Relaxed surfaces of YScSe3 (Pnma)

Miller indices refer to the conventional cell with roughly a = 7.3 Å, b = 9.9 Å, c = 6.6 Å. A slab's termination, or an adsorbate's site, needn't be the most stable one. Unless it was free, the lattice is the bulk crystal's, which may come from another functional.

A (101) slab (12 Sc, 36 Se and 12 Y atoms), relaxed in r2SCAN+rVV10:
60
Lattice="9.8621 0 0 0 9.9015 0 0 0 30.1269" pbc="T T F"
Se 8.456 0.724 7.653
Se 8.456 4.227 7.653
Y 6.336 2.475 8.416
Se 3.326 2.475 8.781
Y 0.375 2.475 8.872
Se 5.605 5.531 9.378
Se 5.605 9.321 9.378
Se 9.07 7.426 9.631
Sc 8.112 5.086 10.072
Sc 8.112 9.766 10.072
Sc 3.305 0.086 10.242
Sc 3.305 4.864 10.242
Se 7.518 2.475 10.82
Se 2.798 7.426 10.89
Se 0.8 0.576 10.951
Se 0.8 4.375 10.951
Y 5.566 7.426 11.748
Y 0.177 7.426 12.241
Se 4.165 0.751 12.568
Se 4.165 4.2 12.568
Se 7.624 5.634 12.671
Se 7.624 9.218 12.671
Y 1.721 2.475 12.988
Y 6.347 2.475 13.407
Se 9.042 2.475 14.172
Se 1.206 5.651 14.328
Se 1.206 9.202 14.328
Se 4.575 7.426 14.494
Sc 3.679 0 15.063
Sc 8.61 0 15.063
Sc 3.679 4.951 15.063
Sc 8.61 4.951 15.063
Se 2.784 2.475 15.633
Se 6.153 0.7 15.799
Se 6.153 4.251 15.799
Se 8.179 7.426 15.955
Y 1.012 7.426 16.72
Y 5.638 7.426 17.139
Se 9.597 0.683 17.456
Se 9.597 4.268 17.456
Se 3.194 5.701 17.559
Se 3.194 9.151 17.559
Y 7.182 2.475 17.886
Y 1.793 2.475 18.379
Se 4.561 2.475 19.237
Se 6.559 5.526 19.175
Se 6.559 9.326 19.175
Se 9.703 7.426 19.307
Sc 4.054 5.037 19.885
Sc 4.054 9.815 19.885
Sc 9.109 0.135 20.055
Sc 9.109 4.816 20.055
Se 8.151 2.475 20.495
Se 1.754 0.58 20.749
Se 1.754 4.37 20.749
Se 4.033 7.426 21.346
Y 6.984 7.426 21.255
Y 1.023 7.426 21.711
Se 8.765 5.675 22.474
Se 8.765 9.178 22.474

A (121) slab (12 Sc, 36 Se and 12 Y atoms), relaxed in r2SCAN+rVV10:
60
Lattice="9.8621 0 0 -0.9711 13.9412 0 0 0 25.0377" pbc="T T F"
Se 0.736 13.604 7.577
Se 6.958 4.448 7.706
Se 4.831 8.442 7.827
Se 1.961 6.249 7.884
Se 7.3 11.279 7.91
Se 5.252 0.873 8.585
Y 4.683 5.801 8.838
Sc 2.628 1.481 8.97
Sc 7.451 2.229 8.971
Se 0.183 2.851 8.99
Y 9.298 5.647 8.951
Sc 2.476 8.582 8.968
Sc 7.011 9.073 9.142
Y -0.213 11.964 9.46
Y 5.221 12.377 9.539
Se -0.157 8.759 9.614
Se 2.603 11.134 10.007
Se 7.622 13.8 10.348
Se 3.541 3.756 10.446
Se 6.819 6.704 10.438
Se 3.315 7.529 11.204
Se 6.084 10.241 11.214
Se 2.271 0.525 11.348
Se 7.113 2.92 11.44
Se 0.246 5.362 11.589
Y 0.013 2.311 11.873
Y 4.585 2.093 12.525
Sc 2.708 5.305 12.519
Sc 7.639 5.305 12.519
Y 0.831 8.517 12.513
Se -0.224 11.198 12.526
Sc 2.223 12.276 12.519
Sc 7.154 12.276 12.519
Se 4.669 13.353 12.512
Y 5.404 8.3 13.165
Se 5.171 5.248 13.449
Se 8.166 7.69 13.598
Se 3.145 10.086 13.69
Se 9.195 0.37 13.823
Se 2.102 3.082 13.834
Se 8.46 3.906 14.6
Se 1.875 6.854 14.591
Se 6.686 10.752 14.69
Se 1.842 13.417 15.03
Se 5.574 1.851 15.424
Y -0.775 12.174 15.498
Y 4.659 12.588 15.577
Sc 8.268 1.537 15.895
Se 5.234 7.759 16.047
Sc 2.94 2.028 16.07
Y 5.98 4.964 16.087
Sc 7.827 8.381 16.067
Sc 2.788 9.129 16.067
Y 0.734 4.81 16.2
Se 0.164 9.737 16.452
Se 7.008 13.273 17.128
Se 0.585 2.168 17.211
Se 3.456 4.361 17.154
Se 8.321 6.162 17.332
Se 3.71 10.948 17.46

A (111) slab (12 Sc, 36 Se and 12 Y atoms), relaxed in r2SCAN+rVV10 with the first 22 atoms held:
60
Lattice="9.8621 0 0 4.4455 11.0508 0 0 0 28.5676" pbc="T T F"
Se 5.641 2.116 12.047
Se 12.089 6.043 12.124
Sc 3.194 1.167 12.387
Sc 8.125 1.167 12.387
Se 0.747 0.219 12.727
Se 8.607 7.342 12.65
Se 9.028 3.61 13.033
Se 5.641 5.3 13.625
Y 6.201 8.772 13.767
Y 10.737 8.578 14.158
Se 8.607 10.526 14.228
Se 2.78 2.964 14.336
Sc 3.194 5.603 14.585
Sc 8.125 5.603 14.585
Se 3.608 8.242 14.835
Se 7.643 0.681 14.943
Y 5.513 2.629 15.013
Y 10.049 2.435 15.404
Se 10.609 5.907 15.546
Se 7.222 7.597 16.137
Se 5.641 10.988 16.444
Se 7.643 3.864 16.521
Se 10.199 3.892 7.563
Se 5.353 2.243 7.853
Sc 7.741 3.335 8.142
Sc 2.872 3.458 8.076
Se 12.858 9.66 8.246
Se 3.687 5.748 8.548
Se 10.058 7.337 9.114
Y 10.669 11.049 9.498
Se 7.221 5.182 9.793
Se 8.643 1.71 9.86
Sc 12.467 7.737 10.01
Se 7.852 10.434 10.012
Y 4.994 10.51 10.041
Sc 7.828 7.769 10.281
Se 2.332 2.849 10.473
Y 10.025 4.77 10.583
Se 5.238 7.919 11.035
Y 4.618 4.707 11.069
Se 11.762 9.755 11.708
Se 4.149 5.083 16.944
Sc 8.199 9.974 16.909
Sc 13.143 9.931 17.043
Se 10.686 8.985 17.114
Se 4.434 1.496 17.32
Se 10.938 3.223 18.086
Y 11.247 6.294 18.291
Y 5.915 6.366 18.717
Sc 8.418 3.504 18.945
Se 4.447 8.747 18.973
Se 8.268 0.795 19.108
Y 1.304 0.363 19.245
Sc 3.547 3.57 19.18
Se 7.976 9.643 19.425
Se 8.735 6.02 19.47
Y 5.407 0.733 19.709
Se 6.065 3.612 20.033
Se 3.211 5.829 20.286
Se 3.066 1.732 20.959

A (100) slab (8 Sc, 24 Se and 8 Y atoms), relaxed in r2SCAN+rVV10:
40
Lattice="6.6213 0 0 0 9.9015 0 0 0 28.9148" pbc="T T F"
Se 5.703 5.205 7.792
Se 5.703 9.648 7.792
Se 2.399 7.426 8.292
Y 6.356 2.475 8.704
Se 3.662 2.475 8.937
Sc 3.453 5.165 9.027
Sc 3.453 9.688 9.027
Y 6.495 7.426 9.563
Se 1.205 0.639 10.362
Se 1.205 4.311 10.362
Se 4.467 5.687 11.323
Se 4.467 9.165 11.323
Y 2.978 2.475 11.821
Se 1.017 7.426 12.233
Sc 0.034 4.987 12.622
Sc 0.034 9.865 12.622
Se 5.642 2.475 12.857
Y 3.568 7.426 13.47
Se 2.187 0.706 13.968
Se 2.187 4.245 13.968
Se 5.498 5.657 14.947
Se 5.498 9.196 14.947
Y 0.257 2.475 15.445
Se 2.331 7.426 16.058
Sc 3.345 0.037 16.292
Sc 3.345 4.914 16.292
Se 4.328 2.475 16.682
Y 6.288 7.426 17.093
Se 1.156 0.737 17.592
Se 1.156 4.214 17.592
Se 4.515 5.59 18.552
Se 4.515 9.262 18.552
Y 3.185 2.475 19.351
Sc 0.143 0.214 19.888
Sc 0.143 4.737 19.888
Se 0.351 7.426 19.978
Y 3.046 7.426 20.211
Se 5.71 2.475 20.623
Se 2.392 0.254 21.123
Se 2.392 4.697 21.123
